Relaxed surfaces of CoMn5N2 (Cmmm)

Miller indices refer to the conventional cell with roughly a = 4.0 Å, b = 11.8 Å, c = 3.9 Å. A slab's termination, or an adsorbate's site, needn't be the most stable one. Unless it was free, the lattice is the bulk crystal's, which may come from another functional.

A (010) slab (2 Co, 10 Mn and 4 N atoms), relaxed in RPBE:
16
Lattice="3.9105 0 0 0 3.9723 0 0 0 23.9049" pbc="T T F"
N 1.955 0 7.106
Mn 0 0 7.396
Mn 1.955 1.986 7.398
Mn 1.955 0 9.062
Co 0 1.986 9.08
Mn 1.955 1.986 10.8
Mn 0 0 10.873
N 1.955 0 10.994
N 1.955 1.986 12.91
Mn 0 1.986 13.031
Mn 1.955 0 13.105
Co 0 0 14.825
Mn 1.955 1.986 14.843
Mn 1.955 0 16.507
Mn 0 1.986 16.509
N 1.955 1.986 16.799

A (010) slab with H added as an adsorbate (8 Co, 1 H, 40 Mn and 16 N atoms, net moment 1.1 μB), relaxed in RPBE with the first 32 atoms held:
65
Lattice="0 7.9446 0 -7.821 -3.9723 0 0 0 23.9049" pbc="T T F"
N -5.866 0 5.856
N -1.955 0 5.856
N -5.866 3.972 5.856
N -1.955 3.972 5.856
Mn -5.866 -1.986 6.148
Mn -3.911 0 6.146
Mn 0 0 6.146
Mn -5.866 1.986 6.148
Mn -1.955 1.986 6.148
Mn -3.911 3.972 6.146
Mn 0 3.972 6.146
Mn -1.955 5.958 6.148
Co -3.911 -1.986 7.83
Mn -5.866 0 7.812
Mn -1.955 0 7.812
Co -3.911 1.986 7.83
Co 0 1.986 7.83
Mn -5.866 3.972 7.812
Mn -1.955 3.972 7.812
Co 0 5.958 7.83
Mn -5.866 -1.986 9.55
Mn -5.866 1.986 9.55
Mn -1.955 1.986 9.55
Mn -1.955 5.958 9.55
Mn -3.911 0 9.623
Mn 0 0 9.623
Mn -3.911 3.972 9.623
Mn 0 3.972 9.623
N -5.866 0 9.744
N -1.955 0 9.744
N -5.866 3.972 9.744
N -1.955 3.972 9.744
N -5.865 -1.985 11.66
N -5.865 1.985 11.66
N -1.956 1.987 11.66
N -1.956 5.957 11.66
Mn -3.911 -1.986 11.781
Mn -3.911 1.986 11.781
Mn 0 1.99 11.78
Mn 0 5.954 11.78
Mn -5.865 0 11.854
Mn -1.955 0 11.853
Mn -5.866 3.972 11.853
Mn -1.956 3.972 11.854
Mn -5.864 -1.981 13.593
Co -3.906 0 13.588
Co 0 0 13.586
Mn -5.864 1.981 13.593
Mn -1.957 1.991 13.593
Co -3.915 3.972 13.588
Co 0 3.972 13.596
Mn -1.957 5.953 13.593
Mn -3.911 -1.986 15.261
Mn -5.88 0 15.266
Mn -1.959 0 15.266
Mn -3.911 1.986 15.261
Mn 0 1.98 15.271
Mn -5.862 3.972 15.266
Mn -1.941 3.972 15.266
Mn 0 5.965 15.271
H 0 0 15.438
N -5.857 -1.978 15.55
N -5.857 1.978 15.55
N -1.964 1.994 15.55
N -1.964 5.95 15.55

A (010) slab with N added as an adsorbate (8 Co, 40 Mn and 17 N atoms, net moment 2.4 μB), relaxed in RPBE with the first 32 atoms held:
65
Lattice="0 7.9446 0 -7.821 -3.9723 0 0 0 23.9049" pbc="T T F"
N -5.866 0 5.856
N -1.955 0 5.856
N -5.866 3.972 5.856
N -1.955 3.972 5.856
Mn -5.866 -1.986 6.148
Mn -3.911 0 6.146
Mn 0 0 6.146
Mn -5.866 1.986 6.148
Mn -1.955 1.986 6.148
Mn -3.911 3.972 6.146
Mn 0 3.972 6.146
Mn -1.955 5.958 6.148
Co -3.911 -1.986 7.83
Mn -5.866 0 7.812
Mn -1.955 0 7.812
Co -3.911 1.986 7.83
Co 0 1.986 7.83
Mn -5.866 3.972 7.812
Mn -1.955 3.972 7.812
Co 0 5.958 7.83
Mn -5.866 -1.986 9.55
Mn -5.866 1.986 9.55
Mn -1.955 1.986 9.55
Mn -1.955 5.958 9.55
Mn -3.911 0 9.623
Mn 0 0 9.623
Mn -3.911 3.972 9.623
Mn 0 3.972 9.623
N -5.866 0 9.744
N -1.955 0 9.744
N -5.866 3.972 9.744
N -1.955 3.972 9.744
N -5.864 -1.985 11.659
N -5.864 1.985 11.659
N -1.957 1.988 11.659
N -1.957 5.957 11.659
Mn -3.911 -1.986 11.788
Mn -1.968 0 11.845
Mn -3.911 1.986 11.788
Mn 0 1.984 11.77
Mn -5.853 3.972 11.845
Mn 0 5.96 11.77
Mn -5.875 0 11.854
Mn -1.946 3.972 11.854
Co 0 0 13.487
Mn -5.865 -1.979 13.595
Co -3.901 0 13.606
Mn -5.865 1.979 13.595
Mn -1.956 1.993 13.595
Co -3.92 3.972 13.606
Co 0 3.972 13.604
Mn -1.956 5.951 13.595
Mn -3.911 -1.986 15.253
Mn -5.901 0 15.257
Mn -1.923 0 15.312
Mn 0 1.919 15.314
Mn -3.911 1.986 15.253
Mn -5.898 3.972 15.312
Mn -1.92 3.972 15.257
Mn 0 6.026 15.314
N 0 0 15.427
N -5.829 -1.94 15.549
N -5.829 1.94 15.549
N -1.992 2.032 15.549
N -1.992 5.913 15.549

A (010) slab (8 Co, 40 Mn and 16 N atoms), relaxed in RPBE with the first 32 atoms held:
64
Lattice="0 7.9446 0 -7.821 -3.9723 0 0 0 23.9049" pbc="T T F"
N -5.866 0 5.856
N -1.955 0 5.856
N -5.866 3.972 5.856
N -1.955 3.972 5.856
Mn -5.866 -1.986 6.148
Mn -3.911 0 6.146
Mn 0 0 6.146
Mn -5.866 1.986 6.148
Mn -1.955 1.986 6.148
Mn -3.911 3.972 6.146
Mn 0 3.972 6.146
Mn -1.955 5.958 6.148
Co -3.911 -1.986 7.83
Mn -5.866 0 7.812
Mn -1.955 0 7.812
Co -3.911 1.986 7.83
Co 0 1.986 7.83
Mn -5.866 3.972 7.812
Mn -1.955 3.972 7.812
Co 0 5.958 7.83
Mn -5.866 -1.986 9.55
Mn -5.866 1.986 9.55
Mn -1.955 1.986 9.55
Mn -1.955 5.958 9.55
Mn -3.911 0 9.623
Mn 0 0 9.623
Mn -3.911 3.972 9.623
Mn 0 3.972 9.623
N -5.866 0 9.744
N -1.955 0 9.744
N -5.866 3.972 9.744
N -1.955 3.972 9.744
N -5.866 -1.986 11.66
N -5.866 1.986 11.66
N -1.955 1.986 11.66
N -1.955 5.959 11.66
Mn -3.911 -1.986 11.779
Mn -3.911 1.986 11.779
Mn 0 1.985 11.785
Mn 0 5.96 11.785
Mn -5.867 0 11.853
Mn -1.954 0 11.856
Mn -5.867 3.972 11.856
Mn -1.954 3.972 11.853
Mn -5.86 -1.983 13.593
Co -3.908 0 13.576
Co 0 0 13.569
Mn -5.86 1.983 13.593
Mn -1.961 1.989 13.593
Co -3.913 3.972 13.576
Co 0 3.972 13.575
Mn -1.961 5.956 13.593
Mn -3.911 -1.986 15.264
Mn -5.864 0 15.262
Mn -1.952 0 15.253
Mn -3.911 1.986 15.264
Mn 0 1.986 15.252
Mn -5.869 3.972 15.253
Mn -1.957 3.972 15.262
Mn 0 5.958 15.252
N -5.865 -1.985 15.549
N -5.865 1.985 15.549
N -1.956 1.988 15.549
N -1.956 5.957 15.549
